Relaxed point defects in Co7Ni3 (Amm2)

Each is one defect in a periodic cell, named by the atoms that it adds and removes. Nearby atoms may have rearranged, and its site needn't be the most stable one. Unless it was free, the lattice is the bulk crystal's, which may come from another functional.

One interstitial He atom (Co63HeNi27, net moment 136.9 μB), relaxed in r2SCAN with the lattice free:
91
Lattice="0 5.3294 -8.5452 0 0 17.0905 10.6578 0 0" pbc="T T T"
Co 1.776 3.5 -5.091
Co 5.337 3.544 -5.113
Co 8.873 3.544 -5.113
Ni 3.569 3.547 -3.399
Ni 7.105 3.549 -3.396
Ni 10.641 3.547 -3.399
Co 3.564 1.782 -1.709
Co 7.105 1.783 -1.709
Co 10.646 1.782 -1.709
Ni 1.776 3.588 -1.747
Ni 5.335 3.557 -1.71
Ni 8.875 3.557 -1.71
Ni 1.776 1.929 -0.061
Co 7.105 0 0
Ni 5.34 1.793 -0.02
Ni 8.87 1.793 -0.02
Co 3.564 3.569 -0.016
Co 7.105 3.563 -0.01
Co 10.646 3.569 -0.016
He 1.776 0 0.379
Co 5.339 0 1.707
Co 8.872 0 1.707
Co 3.561 1.783 1.709
Co 7.105 1.78 1.707
Co 10.649 1.783 1.709
Co 1.776 3.573 1.713
Co 5.33 3.558 1.697
Co 8.881 3.558 1.697
Co 1.776 0 1.987
Co 7.105 0 3.428
Co 5.337 1.785 3.433
Co 8.873 1.785 3.433
Co 3.559 3.562 3.43
Co 7.105 3.557 3.422
Co 10.651 3.562 3.43
Co 3.616 0 3.453
Co 10.595 0 3.453
Co 1.776 1.83 3.454
Co 1.776 0 5.1
Co 5.349 0 5.149
Co 8.862 0 5.149
Ni 3.569 1.783 5.147
Ni 7.105 1.78 5.149
Ni 10.641 1.783 5.147
Co 1.776 3.557 5.15
Co 5.339 3.553 5.138
Co 8.871 3.553 5.138
Co 3.556 0 6.818
Co 7.105 0 6.843
Co 10.654 0 6.818
Ni 1.776 1.741 6.798
Ni 5.335 1.772 6.836
Ni 8.875 1.772 6.836
Co 3.564 3.547 6.836
Co 7.105 3.546 6.836
Co 10.646 3.547 6.836
Ni 1.776 0 8.519
Ni 5.332 0 8.523
Ni 8.879 0 8.523
Co 3.564 1.761 8.529
Co 7.105 1.767 8.535
Co 10.646 1.761 8.529
Ni 1.776 3.4 8.484
Ni 5.34 3.537 8.525
Ni 8.87 3.537 8.525
Co 7.105 0 10.25
Co 5.33 1.771 10.242
Co 8.881 1.771 10.242
Co 0.003 0 10.254
Co 3.549 0 10.254
Co 1.776 1.757 10.258
Co 3.561 3.546 10.254
Co 7.105 3.549 10.252
Co 10.649 3.546 10.254
Co 1.776 0 11.998
Co 5.335 0 11.972
Co 8.875 0 11.972
Co 3.559 1.767 11.975
Co 7.105 1.772 11.967
Co 10.651 1.767 11.975
Ni 3.572 0 13.696
Ni 7.105 0 13.682
Ni 10.638 0 13.696
Co 1.776 1.772 13.695
Co 5.339 1.777 13.684
Co 8.871 1.777 13.684
Ni 1.776 0 15.314
Ni 5.359 0 15.373
Ni 8.851 0 15.373
Co 3.692 0 17.035
Co 10.519 0 17.035
